Relaxed surfaces of BeNi5 (Cmmm)

Miller indices refer to the conventional cell with roughly a = 3.4 Å, b = 10.2 Å, c = 3.4 Å. A slab's termination, or an adsorbate's site, needn't be the most stable one. Unless it was free, the lattice is the bulk crystal's, which may come from another functional.

A (131) slab (4 Be and 20 Ni atoms, net moment 9.3 μB), relaxed in RPBE:
24
Lattice="4.9542 0 0 -1.2339 6.3898 0 0 0 20.0701" pbc="T T F"
Ni -0.009 1.397 7.035
Ni 1.251 3.524 7.012
Ni 3.697 3.524 7.017
Ni 2.479 5.72 7.048
Ni -0.009 5.709 7.062
Be 2.48 1.407 7.173
Ni 1.236 2.081 8.994
Ni 3.722 2.092 9.026
Ni 0.002 4.278 9.044
Ni 2.477 4.285 9.039
Ni 1.246 6.378 9.043
Be 3.715 6.383 9.024
Ni 1.238 0.672 11.026
Ni 3.718 0.664 11.031
Ni 2.472 2.857 11.044
Be 1.245 4.957 11.046
Ni 3.715 4.961 11.028
Ni 0.004 2.868 11.076
Be 3.715 3.543 12.898
Ni 1.249 3.552 13.035
Ni 0.015 5.631 13.008
Ni 2.482 5.619 13.023
Ni -0.011 1.426 13.058
Ni 2.497 1.426 13.053

A (131) slab with C added as an adsorbate (4 Be, 1 C and 20 Ni atoms, net moment 7.4 μB), relaxed in RPBE with the first 12 atoms held:
25
Lattice="4.9542 0 0 -1.2339 6.3898 0 0 0 20.0701" pbc="T T F"
Ni -0.009 1.397 5.785
Ni 1.251 3.524 5.762
Ni 3.697 3.524 5.767
Ni -0.009 5.709 5.812
Ni 2.479 5.72 5.798
Be 2.48 1.407 5.923
Ni 1.236 2.081 7.744
Ni 3.722 2.092 7.776
Ni 0.002 4.278 7.794
Ni 2.477 4.285 7.789
Ni 1.246 6.378 7.793
Be 3.715 6.383 7.774
Ni 1.239 0.671 9.778
Ni 3.719 0.659 9.778
Ni 0.011 2.868 9.825
Ni 2.466 2.86 9.799
Be 1.246 4.954 9.77
Ni 3.725 4.959 9.789
Be 3.711 3.519 11.618
Ni -0.018 1.423 11.8
Ni 2.511 1.452 11.789
Ni -0.023 5.667 11.848
Ni 2.52 5.652 11.847
Ni 1.238 3.499 11.878
C 1.246 4.968 12.854

A (131) slab with C added as an adsorbate (4 Be, 1 C and 20 Ni atoms, net moment 7.6 μB), relaxed in RPBE with the first 12 atoms held:
25
Lattice="4.9542 0 0 -1.2339 6.3898 0 0 0 20.0701" pbc="T T F"
Ni -0.009 1.397 5.785
Ni 1.251 3.524 5.762
Ni 3.697 3.524 5.767
Ni -0.009 5.709 5.812
Ni 2.479 5.72 5.798
Be 2.48 1.407 5.923
Ni 1.236 2.081 7.744
Ni 3.722 2.092 7.776
Ni 0.002 4.278 7.794
Ni 2.477 4.285 7.789
Ni 1.246 6.378 7.793
Be 3.715 6.383 7.774
Ni 3.73 0.665 9.747
Ni 1.247 0.665 9.791
Ni 2.486 2.842 9.803
Ni 0.016 2.851 9.823
Be 1.248 4.946 9.793
Ni 3.724 4.967 9.778
Be 3.753 3.526 11.632
Ni 1.263 3.562 11.777
Ni 0.038 5.592 11.751
Ni 2.537 5.554 11.841
Ni 2.48 1.433 11.878
Ni 0.034 1.467 11.889
C 3.742 0.632 12.834

A (131) slab with C added as an adsorbate (4 Be, 1 C and 20 Ni atoms, net moment 7.4 μB), relaxed in RPBE with the first 12 atoms held:
25
Lattice="4.9542 0 0 -1.2339 6.3898 0 0 0 20.0701" pbc="T T F"
Ni -0.009 1.397 5.785
Ni 1.251 3.524 5.762
Ni 3.697 3.524 5.767
Ni -0.009 5.709 5.812
Ni 2.479 5.72 5.798
Be 2.48 1.407 5.923
Ni 1.236 2.081 7.744
Ni 3.722 2.092 7.776
Ni 0.002 4.278 7.794
Ni 2.477 4.285 7.789
Ni 1.246 6.378 7.793
Be 3.715 6.383 7.774
Ni 1.235 0.671 9.763
Ni 3.716 0.679 9.783
Ni 0.006 2.863 9.826
Ni 2.463 2.852 9.802
Be 1.24 4.955 9.787
Ni 3.71 4.965 9.756
Be 3.714 3.528 11.614
Ni 0.006 5.557 11.732
Ni 2.474 5.583 11.735
Ni -0.037 1.375 11.919
Ni 2.495 1.364 11.902
Ni 1.249 3.511 11.908
C 1.241 2.064 12.946

A (131) slab with O added as an adsorbate (4 Be, 20 Ni and 1 O atoms, net moment 9.6 μB), relaxed in RPBE with the first 12 atoms held:
25
Lattice="4.9542 0 0 -1.2339 6.3898 0 0 0 20.0701" pbc="T T F"
Ni -0.009 1.397 5.785
Ni 1.251 3.524 5.762
Ni 3.697 3.524 5.767
Ni -0.009 5.709 5.812
Ni 2.479 5.72 5.798
Be 2.48 1.407 5.923
Ni 1.236 2.081 7.744
Ni 3.722 2.092 7.776
Ni 0.002 4.278 7.794
Ni 2.477 4.285 7.789
Ni 1.246 6.378 7.793
Be 3.715 6.383 7.774
Ni 1.255 0.671 9.76
Ni 3.729 0.664 9.756
Ni 2.469 2.845 9.775
Be 1.257 4.937 9.795
Ni 3.718 4.947 9.78
Ni 0.007 2.881 9.865
Ni 0.05 5.598 11.714
Ni 2.486 5.644 11.733
Ni 0.039 1.322 11.758
Be 3.822 3.544 11.844
Ni 2.515 1.372 11.878
Ni 1.26 3.53 11.863
O 2.78 2.982 12.835
